Relaxed structures from a DFT study of gaseous Si(SiMe3)F2; name: difluoro(trimethylsilyl)silicon

They can include metastable forms and fragments. An ion may have rearranged or come apart. Learned potentials proposed many of the starting structures.

The neutral form of Si(SiMe3)F2 (3 C, 2 F, 9 H and 2 Si atoms, doublet), relaxed in ωB97X-D3(BJ):
16
pbc="F F F"
Si -0.726 -1.772 1.366
C -1.329 1.387 0.175
Si -0.09 0.006 -0.062
C 1.632 0.541 0.44
C -0.118 -0.647 -1.814
H -2.345 1.063 -0.099
H -1.065 2.252 -0.455
H -1.349 1.724 1.223
H 1.649 0.882 1.487
H 2.347 -0.29 0.341
H 1.981 1.371 -0.197
H 0.569 -1.5 -1.929
H -1.128 -0.981 -2.099
H 0.193 0.138 -2.523
F -0.619 -1.247 2.89
F 0.398 -2.927 1.254

The cation of Si(SiMe3)F2 (3 C, 2 F, 9 H and 2 Si atoms, charge +1, singlet), relaxed in ωB97X-D3(BJ):
16
pbc="F F F"
Si 0.105 -1.884 1.132
C -1.721 0.759 0.259
Si -0.001 0.195 -0.126
C 1.357 1.17 0.663
C 0.289 -0.397 -1.852
H -2.489 0.065 -0.112
H -1.871 1.724 -0.257
H -1.877 0.937 1.334
H 1.195 1.315 1.742
H 2.348 0.721 0.502
H 1.366 2.169 0.194
H 1.286 -0.844 -1.982
H -0.475 -1.117 -2.181
H 0.229 0.478 -2.523
F -0.082 -3.311 0.539
F 0.34 -1.98 2.669

The anion of Si(SiMe3)F2 (3 C, 2 F, 9 H and 2 Si atoms, charge -1, singlet), relaxed in ωB97X-D3(BJ):
16
pbc="F F F"
Si 0.088 1.884 -1.761
C -1.601 -0.524 0.346
Si 0.123 0.126 -0.113
C 0.923 0.685 1.52
C 1.123 -1.393 -0.672
H -2.222 0.3 0.734
H -2.105 -0.92 -0.552
H -1.562 -1.324 1.108
H 0.949 -0.127 2.269
H 0.361 1.532 1.95
H 1.958 1.028 1.35
H 2.164 -1.109 -0.905
H 0.685 -1.824 -1.587
H 1.148 -2.18 0.103
F -1.099 2.787 -0.96
F -0.933 1.059 -2.83

The neutral form of Si(SiMe3)F (3 C, 1 F, 9 H and 2 Si atoms, singlet), relaxed in ωB97X-D3(BJ):
15
pbc="F F F"
Si 0.611 2.289 1.193
C -1.877 0.29 -0.382
Si -0.061 0.257 0.102
C 0.261 -1.176 1.278
C 1.006 0.054 -1.433
H -2.167 -0.645 -0.887
H -2.092 1.124 -1.069
H -2.525 0.409 0.502
H 0.042 -2.138 0.786
H 1.315 -1.189 1.597
H -0.367 -1.111 2.181
H 0.787 -0.904 -1.935
H 2.075 0.063 -1.17
H 0.829 0.861 -2.162
F 2.162 1.817 1.4

The cation of Si(SiMe3)F (3 C, 1 F, 9 H and 2 Si atoms, charge +1, doublet), relaxed in ωB97X-D3(BJ):
15
pbc="F F F"
Si 1.706 -1.736 0.613
C -0.918 -0.853 -1.536
Si -0.057 -0.071 -0.105
C 1.041 1.374 -0.472
C -0.992 0.006 1.492
H -1.71 -0.164 -1.879
H -1.403 -1.802 -1.262
H -0.241 -1.025 -2.386
H 0.385 2.227 -0.725
H 1.698 1.199 -1.337
H 1.647 1.67 0.397
H -1.783 0.769 1.371
H -0.359 0.32 2.335
H -1.492 -0.943 1.74
F 2.478 -0.971 1.754

The anion of Si(SiMe3)F (3 C, 1 F, 9 H and 2 Si atoms, charge -1, doublet), relaxed in ωB97X-D3(BJ):
15
pbc="F F F"
Si 0.789 2.244 1.373
C -1.697 0.21 -0.278
Si 0.131 0.266 0.256
C 0.381 -1.267 1.356
C 1.08 -0.111 -1.353
H -1.94 -0.718 -0.827
H -1.926 1.069 -0.932
H -2.361 0.28 0.601
H 0.074 -2.192 0.837
H 1.44 -1.372 1.645
H -0.21 -1.182 2.284
H 0.705 -1.025 -1.85
H 2.156 -0.242 -1.148
H 0.978 0.731 -2.058
F 0.398 3.31 0.094
